Relaxed structures: R-3m SrCN2(01-12) on I-42d CuInSe2(110)

2 cells of SrCN2(01-12) on 1 of CuInSe2(110), with [2-201] along [1-11]; the film is strained by +4.9% and +3.5% in the plane and −1.9% along its normal. The learned potential PET-MAD placed the film on the substrate, for up to three pairs of terminations. DFT then relaxed up to 6 Å on each side of the interface, with the rest of the substrate held and the rest of the film rigid, and the same atoms of each slab alone.

The interface (12 C, 11 Cu, 11 In, 24 N, 22 Se and 12 Sr atoms), relaxed in r2SCAN+rVV10:
92
Lattice="7.1032 0 0 -2.3901 6.689 0 0 0 51.84" pbc="T T F"
Se 2.552 0.927 6.696
Se 4.715 4.078 6.863
Cu 2.667 3.074 7.584
In -1.908 6.515 7.568
Cu 3.309 0.126 8.805
Se 1.193 4.343 8.908
In 5.916 3.265 9.01
Se 5.732 0.689 9.14
Se 2.285 0.762 10.909
In 2.359 3.377 11.032
Cu 4.705 6.684 11.016
Se 4.801 4.273 11.167
Se 5.988 0.937 12.957
In 3.552 0 13.081
Cu -1.195 3.345 13.081
Se 1.099 4.08 13.204
Se 4.65 4.08 15.003
In 0 0 15.126
Cu 2.357 3.345 15.126
Se 2.436 0.937 15.25
Se 1.241 4.282 17.048
Cu 3.552 0 17.172
In -1.195 3.345 17.172
Se 5.845 0.735 17.296
Se 2.294 0.735 19.094
Cu 0 0 19.218
In 2.357 3.345 19.218
Se 4.793 4.282 19.341
Se 5.988 0.937 21.14
In 3.552 0 21.263
Cu -1.195 3.345 21.263
Se 1.099 4.08 21.387
Se 4.635 4.117 23.146
In -0.014 0.038 23.348
Cu 2.35 3.367 23.318
Se 2.431 0.961 23.415
Se 1.235 4.353 25.218
In -1.184 3.378 25.274
Cu 3.501 0.082 25.369
Se 5.809 0.787 25.527
In 2.455 3.194 27.186
Se 2.316 0.676 27.34
Se 4.778 4.351 27.382
Cu 7.021 0.191 27.473
N 1.822 3.761 29.367
N 6.555 0.428 29.531
Sr -0.782 3.075 29.83
Sr 1.586 6.457 29.8
C 2.751 3.118 29.903
C -1.986 6.436 29.95
N -1.041 5.759 30.344
N 3.682 2.473 30.352
N 1.655 6.39 32.45
N -0.699 3.043 32.461
C 0.255 2.38 32.879
Sr 3.818 2.369 32.901
Sr -0.938 5.72 32.88
C 2.605 5.722 32.873
N 1.21 1.719 33.299
N 3.553 5.055 33.3
N 3.865 2.258 35.447
N -0.882 5.602 35.447
Sr 1.301 1.705 35.934
C 4.854 1.707 35.934
Sr 3.658 5.05 35.934
C 0.108 5.052 35.934
N 5.843 1.155 36.421
N 1.096 4.499 36.421
N 1.476 1.438 38.506
N 3.833 4.783 38.506
C 2.465 0.888 38.993
Sr 6.015 0.886 38.993
Sr 1.269 4.231 38.993
C 4.822 4.233 38.993
N 3.453 0.336 39.48
N -1.293 3.68 39.48
N 6.102 0.897 41.637
N 1.355 4.242 41.637
C -0.029 0.224 41.981
C 2.328 3.569 41.981
Sr 3.536 0.212 42.078
Sr -1.21 3.557 42.078
N 3.299 2.893 42.324
N -1.448 6.238 42.324
N 3.376 0.324 44.757
N 5.733 3.669 44.757
C -0.363 2.965 44.943
Sr 3.139 3 44.876
Sr -1.607 6.345 44.876
C 1.994 6.309 44.943
N 0.636 2.267 45.07
N 2.992 5.611 45.07

The strained slab of R-3m SrCN2(01-12) alone (12 C, 24 N and 12 Sr atoms), relaxed in r2SCAN+rVV10:
48
Lattice="7.1032 0 0 -2.3901 6.689 0 0 0 28.8" pbc="T T F"
N 6.753 0.322 6.888
N 2.006 3.667 6.887
C 3.006 2.962 6.982
C -1.741 6.306 6.983
N 4.013 2.252 7.138
Sr -0.498 2.928 7.057
N -0.733 5.596 7.138
Sr 1.858 6.273 7.057
N -0.729 3.091 9.6
N 1.627 6.435 9.6
Sr 3.782 2.419 9.816
Sr -0.965 5.763 9.816
C 0.243 2.408 9.93
C 2.6 5.753 9.93
N 1.219 1.725 10.246
N 3.576 5.07 10.246
N 3.874 2.288 12.38
N -0.872 5.632 12.38
Sr 1.31 1.736 12.867
C 4.864 1.737 12.867
C 0.117 5.082 12.867
Sr 3.667 5.08 12.867
N 5.852 1.185 13.354
N 1.105 4.529 13.354
N 1.485 1.469 15.439
N 3.842 4.813 15.439
C 2.474 0.918 15.926
Sr 6.024 0.916 15.926
Sr 1.278 4.261 15.926
C 4.831 4.263 15.926
N 3.463 0.366 16.413
N -1.284 3.71 16.413
N 6.111 0.927 18.57
N 1.364 4.272 18.57
C -0.02 0.254 18.914
C 2.337 3.599 18.914
Sr 3.545 0.242 19.011
Sr -1.201 3.587 19.011
N 3.308 2.923 19.257
N -1.439 6.268 19.257
N 3.385 0.354 21.69
N 5.742 3.699 21.69
Sr 3.148 3.03 21.808
Sr -1.598 6.375 21.808
C -0.354 2.995 21.876
C 2.003 6.339 21.876
N 0.645 2.297 22.003
N 3.001 5.641 22.003
